Relaxed surfaces of GeSe3 (P21/m)

Miller indices refer to the conventional cell with roughly a = 5.7 Å, b = 3.9 Å, c = 9.5 Å, beta = 105.9°. A slab's termination, or an adsorbate's site, needn't be the most stable one. Unless it was free, the lattice is the bulk crystal's, which may come from another functional.

A (10-2) slab (6 Ge and 18 Se atoms), relaxed in r2SCAN+rVV10 with the first 8 atoms held:
24
Lattice="3.9649 0 0 0 12.3483 0 0 0 25.1952" pbc="T T F"
Se 2.974 2.851 11.11
Se 2.974 9.381 11.331
Se 2.974 0.919 12.136
Ge 2.974 7.084 12.329
Ge 0.991 10.082 12.866
Se 0.991 3.899 13.059
Se 0.991 7.785 13.864
Se 0.991 1.967 14.085
Se 2.974 6.77 7.058
Se 2.974 1.26 7.213
Se 2.974 4.818 8.001
Ge 2.974 11.272 8.127
Ge 0.991 1.841 8.812
Se 0.991 7.779 8.938
Se 0.991 11.823 9.707
Se 0.991 5.879 10.008
Se 2.974 11.287 15.187
Se 2.974 5.343 15.488
Se 2.974 9.387 16.257
Ge 2.974 2.977 16.384
Ge 0.991 5.894 17.068
Se 0.991 -0.001 17.194
Se 0.991 3.557 17.982
Se 0.991 10.396 18.137

A (10-1) slab (6 Ge and 18 Se atoms), relaxed in r2SCAN+rVV10 with the first 12 atoms held:
24
Lattice="3.9649 0 0 0 9.349 0 0 0 30.6546" pbc="T T F"
Se 2.974 5.245 11.436
Se 2.974 1.407 12.445
Se 0.991 7.051 12.715
Ge 0.991 2.718 13.507
Ge 2.974 9.143 14.36
Se 2.974 4.809 15.152
Se 0.991 1.104 15.423
Se 0.991 6.616 16.432
Se 2.974 3.535 16.931
Se 2.974 9.046 17.939
Se 0.991 5.342 18.21
Ge 0.991 1.008 19.002
Se 2.974 3.453 6.881
Ge 0.991 4.629 8.117
Ge 2.974 1.72 8.685
Se 2.974 6.529 9.658
Se 0.991 2.869 9.913
Se 0.991 8.329 10.939
Ge 2.974 7.458 19.86
Se 2.974 3.244 20.485
Se 0.991 8.751 20.967
Se 0.991 5.087 21.774
Se 2.974 2.024 22.287
Se 0.991 3.795 23.515

A (10-3) slab (8 Ge and 24 Se atoms), relaxed in r2SCAN+rVV10 with the first 12 atoms held:
32
Lattice="3.9649 0 0 0 16.8458 0 0 0 26.9352" pbc="T T F"
Se 2.974 5.442 11.222
Ge 0.991 0.049 11.66
Se 2.974 3.316 11.739
Se 0.991 14.423 12.059
Se 2.974 11.715 13.049
Se 0.991 5.976 13.37
Ge 2.974 9.242 13.448
Se 0.991 3.85 13.887
Se 2.974 0.562 14.271
Ge 0.991 12.015 14.709
Se 2.974 15.282 14.788
Se 0.991 9.543 15.109
Se 2.974 5.026 7.117
Ge 2.974 2.529 7.323
Se 2.974 10.357 8.313
Se 2.974 8.214 8.64
Ge 0.991 5.096 8.818
Se 0.991 2.581 9.008
Se 2.974 16.595 9.982
Se 0.991 10.777 10.388
Ge 2.974 14.128 10.426
Se 0.991 8.65 10.879
Se 2.974 6.751 16.091
Ge 2.974 4.237 16.346
Se 0.991 1.059 16.468
Se 0.991 15.772 16.881
Se 2.974 12.596 17.289
Ge 0.991 6.871 17.763
Se 2.974 10.495 17.871
Se 0.991 4.377 18.044
Se 0.991 13.155 19.469
Se 0.991 11.045 19.941

A (100) slab (6 Ge and 18 Se atoms), relaxed in r2SCAN+rVV10 with the first 8 atoms held:
24
Lattice="3.9649 0 0 0 9.4103 0 0 0 27.4124" pbc="T T F"
Se 2.974 8.509 12.409
Ge 0.991 0.784 12.506
Se 2.974 3.442 12.62
Se 0.991 5.656 12.604
Se 2.974 3.446 14.808
Se 0.991 5.66 14.792
Ge 2.974 8.318 14.906
Se 0.991 0.593 15.004
Se 2.974 6.753 6.748
Ge 0.991 8.442 7.048
Se 0.991 3.837 7.229
Se 2.974 1.594 7.31
Ge 2.974 6.445 9.243
Se 0.991 3.875 9.413
Se 2.974 1.683 9.493
Se 0.991 8.118 9.506
Se 2.974 0.984 17.907
Se 0.991 7.419 17.919
Se 2.974 5.227 18
Ge 0.991 2.657 18.17
Se 0.991 7.509 20.103
Se 2.974 5.265 20.183
Ge 2.974 0.66 20.364
Se 0.991 2.35 20.664

A (10-4) slab (10 Ge and 30 Se atoms), relaxed in r2SCAN+rVV10 with the first 16 atoms held:
40
Lattice="3.9649 0 0 0 21.9387 0 0 0 25.6837" pbc="T T F"
Ge 0.991 21.052 11.317
Se 0.991 18.548 11.369
Se 0.991 10.001 11.493
Se 2.974 4.514 11.633
Se 0.991 7.825 11.709
Se 2.974 2.337 11.849
Ge 2.974 13.225 12.025
Se 2.974 15.729 11.973
Se 0.991 13.292 13.711
Ge 0.991 15.796 13.659
Se 0.991 4.745 13.834
Se 2.974 21.197 13.974
Se 0.991 2.568 14.051
Se 2.974 19.02 14.191
Se 2.974 10.473 14.314
Ge 2.974 7.969 14.366
Se 2.974 14.927 7.002
Se 2.974 12.77 7.154
Ge 2.974 2.198 7.349
Se 2.974 4.7 7.503
Se 0.991 2.008 9.025
Se 0.991 15.16 9.127
Ge 0.991 4.521 9.197
Se 2.974 9.825 9.363
Se 0.991 12.996 9.391
Se 2.974 7.655 9.454
Se 2.974 20.995 9.614
Ge 2.974 18.489 9.709
Ge 0.991 10.532 15.974
Se 0.991 8.026 16.07
Se 0.991 21.367 16.23
Se 2.974 16.025 16.293
Se 0.991 19.197 16.321
Ge 2.974 2.561 16.487
Se 2.974 13.861 16.557
Se 2.974 5.075 16.659
Se 0.991 2.382 18.18
Ge 0.991 4.884 18.335
Se 0.991 16.251 18.53
Se 0.991 14.094 18.682

A (101) slab (6 Ge and 18 Se atoms), relaxed in r2SCAN+rVV10 with the first 8 atoms held:
24
Lattice="3.9649 0 0 0 12.4871 0 0 0 25.0752" pbc="T T F"
Se 0.991 10.571 11.064
Se 0.991 3.042 11.321
Ge 2.974 1.485 11.97
Se 2.974 8.587 12.046
Se 0.991 11.531 13.029
Ge 0.991 6.146 13.105
Se 2.974 4.589 13.754
Se 2.974 9.547 14.011
Se 0.991 11.907 6.758
Se 0.991 6.716 7.011
Se 2.974 4.686 7.969
Ge 2.974 10.925 7.964
Ge 0.991 2.153 8.898
Se 0.991 7.608 8.984
Se 2.974 0.61 9.605
Se 2.974 5.648 9.924
Se 0.991 1.983 15.151
Se 0.991 7.021 15.47
Se 2.974 0.023 16.091
Ge 2.974 5.478 16.178
Se 0.991 2.945 17.107
Ge 0.991 9.193 17.111
Se 2.974 0.915 18.064
Se 2.974 8.212 18.317

A (001) slab (4 Ge and 12 Se atoms), relaxed in r2SCAN+rVV10 with the first 8 atoms held:
16
Lattice="3.9649 0 0 0 5.7543 0 0 0 29.9563" pbc="T T F"
Ge 0.991 3.324 11.541
Se 0.991 5.633 12.512
Se 2.974 2.699 13.108
Ge 2.974 5.008 14.079
Se 0.991 1.982 15.877
Se 0.991 4.058 16.565
Se 2.974 1.297 17.982
Se 2.974 3.373 18.67
Se 0.991 5.09 6.905
Se 0.991 1.348 7.711
Se 2.974 4.305 9.002
Se 2.974 0.604 9.735
Ge 0.991 0.669 20.626
Se 0.991 3.151 21.332
Se 2.974 0.278 22.266
Ge 2.974 2.718 22.945

A (102) slab (8 Ge and 24 Se atoms), relaxed in r2SCAN+rVV10 with the first 18 atoms held:
32
Lattice="3.9649 0 0 0 17.0155 0 0 0 29.0518" pbc="T T F"
Se 2.974 0.902 11.401
Se 0.991 3.997 11.644
Se 0.991 12.362 12.039
Se 0.991 7.489 12.988
Ge 2.974 11.008 13.045
Ge 0.991 15.805 13.02
Se 2.974 2.309 13.077
Se 2.974 14.451 14.026
Se 2.974 5.801 14.42
Se 0.991 8.895 14.663
Se 0.991 0.246 15.058
Ge 0.991 3.689 16.039
Se 0.991 12.387 16.007
Se 2.974 7.208 16.096
Ge 2.974 15.906 16.064
Se 2.974 2.334 17.045
Se 2.974 10.7 17.439
Se 0.991 13.794 17.682
Se 0.991 14.896 7.033
Se 2.974 13.148 8.422
Se 0.991 16.213 8.752
Se 0.991 2.619 9.971
Ge 0.991 10.938 10.001
Se 2.974 14.524 10.105
Se 2.974 9.541 10.969
Se 0.991 5.229 18.07
Ge 2.974 3.867 19.05
Se 2.974 12.106 19.115
Ge 0.991 8.774 19.229
Se 2.974 7.398 20.229
Se 0.991 10.313 21.27
Ge 2.974 8.91 22.215

A (102) slab (8 Ge and 24 Se atoms), relaxed in r2SCAN+rVV10 with the first 12 atoms held:
32
Lattice="3.9649 0 0 0 17.0155 0 0 0 26.0646" pbc="T T F"
Se 2.974 2.334 11.007
Se 2.974 10.7 11.401
Se 0.991 13.794 11.644
Se 0.991 5.145 12.039
Se 0.991 0.271 12.988
Ge 2.974 3.79 13.045
Ge 0.991 8.588 13.02
Se 2.974 12.107 13.077
Se 2.974 7.233 14.026
Se 2.974 15.599 14.42
Se 0.991 1.678 14.663
Se 0.991 10.043 15.058
Ge 0.991 15.598 6.902
Se 0.991 7.693 7.036
Se 2.974 14.184 7.832
Se 2.974 5.922 8.407
Se 0.991 8.983 8.776
Se 0.991 0.082 8.897
Ge 2.974 15.71 9.879
Ge 0.991 3.698 10
Se 0.991 12.391 9.962
Se 2.974 7.278 10.105
Se 0.991 5.099 15.96
Ge 2.974 8.68 16.065
Se 2.974 17.002 16.103
Ge 0.991 13.683 16.185
Se 2.974 12.295 17.168
Se 2.974 3.394 17.288
Se 0.991 6.455 17.658
Se 0.991 15.209 18.232
Se 2.974 4.685 19.029
Ge 2.974 13.795 19.163

A (10-3) slab (8 Ge and 24 Se atoms), relaxed in r2SCAN+rVV10 with the first 14 atoms held:
32
Lattice="3.9649 0 0 0 16.8458 0 0 0 25.1082" pbc="T T F"
Se 0.991 10.856 10.32
Ge 2.974 14.122 10.399
Se 0.991 8.73 10.837
Se 2.974 5.442 11.222
Ge 0.991 0.049 11.66
Se 2.974 3.316 11.739
Se 0.991 14.423 12.059
Se 2.974 11.715 13.049
Se 0.991 5.976 13.37
Ge 2.974 9.242 13.448
Se 0.991 3.85 13.887
Se 2.974 0.562 14.271
Ge 0.991 12.015 14.709
Se 2.974 15.282 14.788
Se 2.974 4.958 7.078
Ge 2.974 2.456 7.317
Se 0.991 15.668 7.585
Se 2.974 10.368 8.198
Se 0.991 13.587 8.393
Se 2.974 8.238 8.61
Ge 0.991 5.057 8.773
Se 0.991 2.539 8.999
Se 2.974 16.591 9.963
Se 0.991 9.546 15.145
Se 2.974 6.753 16.109
Ge 2.974 4.234 16.335
Se 0.991 1.053 16.498
Se 2.974 12.551 16.715
Se 0.991 15.77 16.91
Se 2.974 10.469 17.523
Ge 0.991 6.836 17.792
Se 0.991 4.334 18.03

A (10-1) slab (6 Ge and 18 Se atoms), relaxed in r2SCAN+rVV10 with the first 10 atoms held:
24
Lattice="3.9649 0 0 0 9.349 0 0 0 29.5307" pbc="T T F"
Ge 0.991 2.718 11.592
Ge 2.974 9.143 12.445
Se 2.974 4.809 13.236
Se 0.991 1.104 13.507
Se 0.991 6.616 14.516
Se 2.974 3.535 15.015
Se 2.974 9.046 16.023
Se 0.991 5.342 16.294
Ge 0.991 1.008 17.086
Ge 2.974 7.433 17.939
Se 0.991 2.807 7.607
Ge 2.974 1.278 7.724
Se 2.974 6.393 7.978
Se 0.991 8.189 9.107
Se 2.974 5.171 9.762
Se 2.974 1.416 10.502
Se 0.991 7.059 10.989
Se 2.974 3.092 18.542
Se 0.991 8.735 19.029
Se 0.991 4.98 19.769
Se 2.974 1.962 20.424
Se 0.991 3.757 21.553
Ge 0.991 8.873 21.807
Se 2.974 7.344 21.924

A (001) slab (4 Ge and 12 Se atoms), relaxed in r2SCAN+rVV10 with the first 6 atoms held:
16
Lattice="3.9649 0 0 0 5.7543 0 0 0 30.3373" pbc="T T F"
Ge 2.974 5.008 11.975
Se 0.991 1.982 13.772
Se 0.991 4.058 14.46
Se 2.974 1.297 15.877
Se 2.974 3.373 16.565
Ge 0.991 0.347 18.363
Se 2.974 4.164 7.528
Se 2.974 0.603 8.017
Ge 0.991 3.534 9.379
Se 0.991 0.008 10.443
Se 2.974 2.75 10.998
Se 0.991 2.605 19.339
Se 2.974 5.347 19.894
Ge 2.974 1.821 20.958
Se 0.991 4.752 22.32
Se 0.991 1.191 22.809

A (100) slab (8 Ge and 24 Se atoms), relaxed in r2SCAN+rVV10 with the first 8 atoms held:
32
Lattice="3.9649 0 0 0 9.4103 0 0 0 32.8712" pbc="T T F"
Se 2.974 3.446 14.808
Se 0.991 5.66 14.792
Ge 2.974 8.318 14.906
Se 0.991 0.593 15.004
Se 2.974 0.92 17.868
Ge 0.991 2.604 17.965
Se 2.974 5.263 18.079
Se 0.991 7.476 18.063
Se 2.974 6.746 6.745
Ge 0.991 8.436 7.045
Se 0.991 3.833 7.227
Se 2.974 1.59 7.316
Ge 2.974 6.441 9.24
Se 0.991 3.878 9.411
Se 2.974 1.687 9.499
Se 0.991 8.113 9.503
Se 2.974 8.51 12.401
Ge 0.991 0.782 12.51
Se 2.974 3.441 12.622
Se 0.991 5.662 12.605
Se 0.991 7.482 20.249
Se 2.974 5.261 20.266
Ge 2.974 0.73 20.361
Se 0.991 2.413 20.47
Se 2.974 2.809 23.368
Se 0.991 9.236 23.372
Se 2.974 7.045 23.46
Ge 0.991 4.482 23.631
Se 2.974 7.09 25.644
Se 0.991 9.333 25.555
Ge 2.974 2.487 25.826
Se 0.991 4.177 26.126
